Relaxed surfaces of ScCa15Se15BO48 (P1)

Miller indices refer to the conventional cell with roughly a = 12.7 Å, b = 13.5 Å, c = 8.1 Å, alpha = 90.3°, beta = 127.2°, gamma = 89.5°. A slab's termination, or an adsorbate's site, needn't be the most stable one. Unless it was free, the lattice is the bulk crystal's, which may come from another functional.

A (100) slab (2 B, 30 Ca, 96 O, 2 Sc and 30 Se atoms), relaxed in r2SCAN with the first 85 atoms held:
160
Lattice="8.13 0 0 0.0932 13.4944 0 0 0 34.5513" pbc="T T F"
O 5.333 0.56 11.793
O 1.247 2.813 11.808
O 5.317 7.324 11.799
O 1.197 9.658 11.807
O 3.553 10.621 12.733
O 3.497 3.916 12.825
O 7.525 6.167 12.852
Se 5.082 4.47 13.045
Se 5.082 11.259 13.035
O 7.852 12.857 13.042
Se 1.004 5.664 13.054
O 5.887 3.177 13.791
O 1.793 6.982 13.758
O 5.916 10.021 13.824
B 0.861 12.706 13.773
O 1.794 0.148 13.886
Ca 6.104 0.843 14.056
Ca 2.041 2.469 14.077
Ca 6.083 7.653 14.091
Ca 2.011 9.403 14.058
O 0.942 4.64 14.438
O 4.98 5.51 14.411
O 4.808 12.333 14.372
O 1.13 11.601 14.608
O 3.943 8.102 15.213
O 3.917 1.171 15.281
O 8.112 2.123 15.32
O 8.141 8.891 15.286
Sc 2.883 12.682 15.433
Ca 6.971 4.242 15.616
Ca 2.9 5.905 15.588
Ca 7.122 11.013 15.588
O 3.172 3.55 15.918
O 7.168 6.584 15.913
O 3.231 10.501 15.859
O 7.203 13.329 15.939
Se 3.958 9.133 16.584
Se 8.021 1.06 16.652
Se 3.913 2.224 16.656
Se 8.002 7.856 16.655
O 1.476 0.414 16.771
O 5.542 2.666 16.833
O 5.597 9.508 16.767
O 1.445 7.272 16.887
O 3.785 12.95 17.664
O 7.729 3.907 17.914
O 3.724 6.205 17.863
O 7.771 10.693 17.912
Se 5.349 12.336 18.041
Se 1.204 4.424 18.113
Se 5.295 5.606 18.094
Se 1.255 11.174 18.104
O 2.001 3.111 18.822
O 6.13 6.875 18.841
O 2.005 9.851 18.831
O 6.032 0.061 18.928
Ca 2.275 0.794 19.132
Ca 6.282 9.221 19.131
Ca 6.286 2.415 19.18
Ca 2.245 7.564 19.165
O 5.033 11.227 19.295
O 5.161 4.561 19.449
O 1.142 5.439 19.498
O 1.231 12.207 19.483
O 4.192 8.8 20.328
O 0.183 1.219 20.365
O 4.19 2.06 20.366
O 0.174 7.974 20.397
Ca 3.103 4.188 20.682
Ca 7.183 5.848 20.701
Ca 3.119 10.937 20.665
Ca 7.442 12.618 20.893
O 7.368 3.518 21.008
O 3.337 6.488 21.011
O 7.313 10.283 20.984
O 3.432 13.219 20.985
Se 4.113 1.021 21.734
Se 0.07 2.239 21.743
Se 4.113 7.809 21.727
Se 8.167 9.029 21.744
O 5.737 0.547 21.947
O 1.651 2.8 21.962
O 5.721 7.311 21.953
O 1.6 9.645 21.961
O 3.957 10.608 22.887
O 7.305 3.603 7.928
Se 0.694 4.297 7.891
Se 4.795 5.687 7.903
O 3.251 6.328 7.91
O 7.341 10.407 7.914
Se 0.748 11.057 7.877
Se 4.904 12.476 7.924
O 3.408 13.234 7.89
O 1.742 9.828 8.513
O 1.726 3.111 8.558
O 5.784 6.914 8.569
O 5.833 0.095 8.723
Ca 1.828 0.849 9.145
Ca 1.816 7.585 9.122
Ca 5.86 9.194 9.124
Ca 5.874 2.38 9.195
O 0.693 5.398 9.246
O 4.741 11.303 9.184
O 4.798 4.611 9.273
O 0.81 12.132 9.256
O 3.752 8.813 10.224
O 7.883 1.215 10.299
O 3.749 2.069 10.285
O 7.883 7.972 10.292
Ca 2.698 4.226 10.443
Ca 2.721 10.975 10.424
Ca 6.763 5.821 10.467
Ca 7.013 12.576 10.663
O 2.892 6.514 10.938
O 6.868 10.251 10.942
O 6.931 3.506 10.965
O 2.977 13.238 10.957
Se 3.703 7.829 11.63
Se 3.702 1.037 11.66
Se 7.797 2.235 11.674
Se 7.771 9.011 11.656
O 3.895 3.918 23.023
O 7.92 6.15 23.062
Se 5.499 11.241 23.111
Se 5.486 4.473 23.166
Se 1.4 5.636 23.176
O 8.116 12.828 23.195
B 1.188 12.665 23.794
O 2.116 0.117 23.853
O 6.333 3.183 23.873
O 2.233 6.934 23.877
O 6.343 10.003 23.895
Ca 2.428 9.332 24.234
Ca 6.48 0.845 24.287
Ca 2.442 2.433 24.253
Ca 6.491 7.657 24.324
O 5.236 12.316 24.452
O 1.365 4.602 24.559
O 5.415 5.496 24.557
O 1.511 11.531 24.561
Sc 3.22 12.607 25.307
O 4.29 1.144 25.467
O 4.375 8.173 25.52
O 0.424 8.815 25.541
O 0.476 2.026 25.605
Ca 3.31 5.84 25.641
Ca 7.55 11.014 25.574
Ca 7.395 4.239 25.655
O 3.513 10.589 26.055
O 3.477 3.524 26.188
O 7.465 6.535 26.225
O 7.581 13.25 26.209
O 1.962 0.055 26.751
Se 4.399 2.248 26.833
O 5.986 2.776 26.756
Se 4.432 9.335 26.811
O 6.01 9.865 26.823
Se 0.462 0.861 26.872
O 1.87 6.995 26.938
Se 0.366 7.72 26.903

A (100) slab (2 B, 30 Ca, 96 O, 2 Sc and 30 Se atoms), relaxed in r2SCAN with the first 82 atoms held:
160
Lattice="8.13 0 0 0.0932 13.4944 0 0 0 34.4025" pbc="T T F"
O 1.445 7.272 11.664
O 3.785 12.95 12.44
O 3.724 6.205 12.64
O 7.729 3.907 12.691
O 7.771 10.693 12.689
Se 5.349 12.336 12.818
Se 1.204 4.424 12.89
Se 5.295 5.606 12.871
Se 1.255 11.174 12.88
O 2.001 3.111 13.599
O 6.13 6.875 13.618
O 2.005 9.851 13.607
O 6.032 0.061 13.704
Ca 2.275 0.794 13.908
Ca 2.245 7.564 13.941
Ca 6.282 9.221 13.907
Ca 6.286 2.415 13.956
O 5.033 11.227 14.072
O 5.161 4.561 14.225
O 1.142 5.439 14.274
O 1.231 12.207 14.26
O 0.183 1.219 15.142
O 4.19 2.06 15.143
O 4.192 8.8 15.105
O 0.174 7.974 15.174
Ca 3.119 10.937 15.442
Ca 3.103 4.188 15.459
Ca 7.183 5.848 15.478
Ca 7.442 12.618 15.669
O 7.368 3.518 15.785
O 3.337 6.488 15.787
O 7.313 10.283 15.76
O 3.432 13.219 15.761
Se 4.113 1.021 16.511
Se 0.07 2.239 16.52
Se 4.113 7.809 16.504
Se 8.167 9.029 16.52
O 5.737 0.547 16.723
O 1.651 2.8 16.739
O 5.721 7.311 16.73
O 1.6 9.645 16.738
O 3.957 10.608 17.664
O 3.901 3.903 17.755
O 7.928 6.155 17.783
Se 5.486 4.457 17.976
Se 1.408 5.651 17.985
Se 5.486 11.247 17.966
O 0.126 12.844 17.973
O 6.291 3.164 18.722
O 2.197 6.97 18.689
B 1.265 12.694 18.704
O 2.198 0.135 18.816
O 6.32 10.009 18.754
Ca 6.508 0.831 18.987
Ca 2.444 2.457 19.008
Ca 6.487 7.64 19.021
Ca 2.415 9.39 18.989
O 5.384 5.498 19.342
O 5.212 12.321 19.302
O 1.346 4.627 19.369
O 1.534 11.588 19.538
O 4.347 8.089 20.144
O 4.321 1.158 20.211
O 0.415 8.878 20.217
O 0.386 2.111 20.251
Sc 3.287 12.669 20.364
Ca 7.375 4.229 20.547
Ca 3.304 5.893 20.519
Ca 7.526 11 20.518
O 3.576 3.537 20.849
O 7.572 6.572 20.844
O 3.635 10.488 20.789
O 7.607 13.317 20.87
Se 4.362 9.121 21.514
Se 0.295 1.048 21.582
Se 4.317 2.212 21.587
Se 0.276 7.843 21.586
O 1.88 0.401 21.701
O 6.001 9.496 21.698
O 5.946 2.654 21.763
O 1.849 7.26 21.818
O 4.189 12.937 22.594
O 3.498 10.355 7.624
O 3.466 3.667 7.744
Se 4.997 4.335 7.742
Se 0.91 5.797 7.742
Se 4.958 11.138 7.729
O 7.499 6.446 7.764
O 7.732 12.841 8.291
O 5.996 3.121 8.422
O 1.909 7.004 8.422
O 5.984 9.992 8.461
O 1.802 0.144 8.716
B 0.857 12.709 8.736
Ca 6.114 0.834 9.001
Ca 2.009 2.431 8.967
Ca 6.078 7.696 9.004
Ca 2.056 9.319 9.005
O 0.919 4.685 9.092
O 4.987 5.434 9.099
O 4.769 12.269 9.083
O 1.247 11.571 9.5
O 3.931 1.162 10.103
O 3.939 8.056 10.072
O 8.115 8.882 10.089
O 8.078 2.127 10.154
Ca 7.138 11.093 10.216
Sc 2.945 12.654 10.224
Ca 6.966 4.268 10.291
Ca 2.896 5.866 10.283
O 3.266 10.45 10.747
O 3.115 3.519 10.757
O 7.138 6.592 10.771
O 7.152 13.371 10.924
Se 4.014 9.093 11.444
Se 8.03 1.108 11.531
Se 3.92 2.219 11.476
Se 8.001 7.869 11.478
O 5.657 9.475 11.517
O 1.479 0.452 11.589
O 5.539 2.706 11.594
O 4.1 6.189 22.836
O 8.118 3.93 22.885
O 8.173 10.712 22.913
Se 5.748 12.32 22.871
Se 1.605 4.429 22.991
Se 5.677 5.592 22.973
Se 1.674 11.176 22.99
O 6.463 0.094 23.654
O 2.425 3.118 23.677
O 6.547 6.853 23.693
O 2.473 9.868 23.702
Ca 2.668 0.827 24.141
Ca 6.712 9.169 24.133
Ca 6.693 2.403 24.152
Ca 2.649 7.582 24.18
O 5.558 11.293 24.24
O 5.59 4.551 24.341
O 1.589 5.436 24.386
O 1.684 12.213 24.365
O 0.55 1.222 25.333
O 4.614 2.009 25.359
O 0.553 7.982 25.373
O 4.658 8.753 25.395
Ca 7.66 12.524 25.402
Ca 3.514 4.204 25.48
Ca 7.599 5.766 25.47
Ca 3.567 10.935 25.498
O 7.676 10.286 26.034
O 3.718 13.204 26.04
O 7.668 3.507 26.06
O 3.624 6.464 26.082
O 6.164 0.258 26.684
Se 4.628 0.915 26.716
Se 0.546 2.291 26.711
O 2.079 2.958 26.706
O 6.166 6.97 26.74
Se 0.543 9.079 26.724
O 2.079 9.74 26.715
Se 4.644 7.657 26.753
